Relaxed surfaces of Rh2BiTe (P-6m2)

Miller indices refer to the conventional cell with roughly a = 4.0 Å, c = 5.7 Å. A slab's termination, or an adsorbate's site, needn't be the most stable one. Unless it was free, the lattice is the bulk crystal's, which may come from another functional.

A (10-10) slab (2 Bi, 4 Rh and 2 Te atoms), relaxed in RPBE with the first 4 atoms held:
8
Lattice="4.1483 0 0 0 5.7475 0 0 0 20.4476" pbc="T T F"
Te 0 2.874 6.129
Rh 2.074 1.493 7.324
Rh 2.074 4.255 7.324
Bi 0 0 8.375
Te 2.074 2.874 9.674
Rh 0 1.446 10.657
Rh 0 4.301 10.657
Bi 2.074 0 11.96

A (10-10) slab with H added as an adsorbate (4 Bi, 1 H, 8 Rh and 4 Te atoms), relaxed in RPBE with the first 8 atoms held:
17
Lattice="4.1483 5.7475 0 -4.1483 5.7475 0 0 0 20.4476" pbc="T T F"
Bi -2.074 5.748 6.026
Bi 2.074 5.748 6.026
Rh 0 1.46 7.318
Rh 0 4.287 7.318
Rh 0 7.208 7.318
Rh 0 10.035 7.318
Te -2.074 2.874 8.375
Te 2.074 2.874 8.375
Bi 0.037 5.748 9.647
Bi 4.11 5.748 9.648
Rh 2.073 4.189 10.665
Rh 2.073 7.306 10.665
Rh -2.075 4.317 10.76
Rh -2.075 7.178 10.76
H -2.075 5.748 11.797
Te 0 2.875 11.912
Te 0 8.62 11.912

A (10-10) slab with H added as an adsorbate (4 Bi, 1 H, 8 Rh and 4 Te atoms), relaxed in RPBE with the first 8 atoms held:
17
Lattice="4.1483 5.7475 0 -4.1483 5.7475 0 0 0 20.4476" pbc="T T F"
Te 0 2.874 6.129
Te 0 8.621 6.129
Rh -2.074 4.255 7.324
Rh 2.074 4.255 7.324
Rh -2.074 7.24 7.324
Rh 2.074 7.24 7.324
Bi 0 0 8.375
Bi 0 5.748 8.375
Te -2.056 2.874 9.654
Te 2.046 2.874 9.655
Rh -0.006 1.423 10.674
Rh -0.004 4.324 10.672
Rh -0.007 7.218 10.756
Rh -0.006 10.025 10.756
H 0.008 8.62 11.828
Bi -2.079 5.747 11.999
Bi 2.068 5.75 11.999

A (10-10) slab with CO added as an adsorbate (4 Bi, 1 C, 1 O, 8 Rh and 4 Te atoms), relaxed in RPBE with the first 8 atoms held:
18
Lattice="4.1483 5.7475 0 -4.1483 5.7475 0 0 0 20.4476" pbc="T T F"
Bi -2.074 5.748 6.026
Bi 2.074 5.748 6.026
Rh 0 1.46 7.318
Rh 0 4.287 7.318
Rh 0 7.208 7.318
Rh 0 10.035 7.318
Te -2.074 2.874 8.375
Te 2.074 2.874 8.375
Bi -4.084 5.748 9.66
Bi -0.065 5.748 9.661
Rh -2.075 4.121 10.691
Rh -2.075 7.375 10.691
Rh 2.074 4.381 10.98
Rh 2.074 7.115 10.978
Te -0.001 2.876 11.993
Te 0 8.62 11.993
C 2.084 5.749 12.44
O 2.095 5.75 13.622

A (10-10) slab with CO added as an adsorbate (4 Bi, 1 C, 1 O, 8 Rh and 4 Te atoms), relaxed in RPBE with the first 8 atoms held:
18
Lattice="4.1483 5.7475 0 -4.1483 5.7475 0 0 0 20.4476" pbc="T T F"
Te 0 2.874 6.129
Te 0 8.621 6.129
Rh -2.074 4.255 7.324
Rh 2.074 4.255 7.324
Rh -2.074 7.24 7.324
Rh 2.074 7.24 7.324
Bi 0 0 8.375
Bi 0 5.748 8.375
Te -2.014 8.622 9.646
Te 2.012 8.622 9.646
Rh -0.002 7.135 10.689
Rh 0 10.108 10.689
Rh -0.001 1.508 10.88
Rh -0.003 4.236 10.874
Bi -2.073 5.75 12.067
Bi 2.071 5.748 12.064
C -0.004 2.875 12.365
O -0.007 2.877 13.552

A (10-10) slab (4 Bi, 8 Rh and 4 Te atoms), relaxed in RPBE with the first 8 atoms held:
16
Lattice="4.1483 5.7475 0 -4.1483 5.7475 0 0 0 20.4476" pbc="T T F"
Bi -2.074 5.748 6.026
Bi 2.074 5.748 6.026
Rh 0 1.46 7.318
Rh 0 4.287 7.318
Rh 0 7.208 7.318
Rh 0 10.035 7.318
Te -2.074 2.874 8.375
Te 2.074 2.874 8.375
Bi 0.001 5.747 9.659
Bi 4.147 5.748 9.658
Rh 2.074 4.249 10.646
Rh -2.075 4.251 10.645
Rh -2.075 7.244 10.645
Rh 2.074 7.246 10.646
Te 0 2.875 11.846
Te 0 8.62 11.846
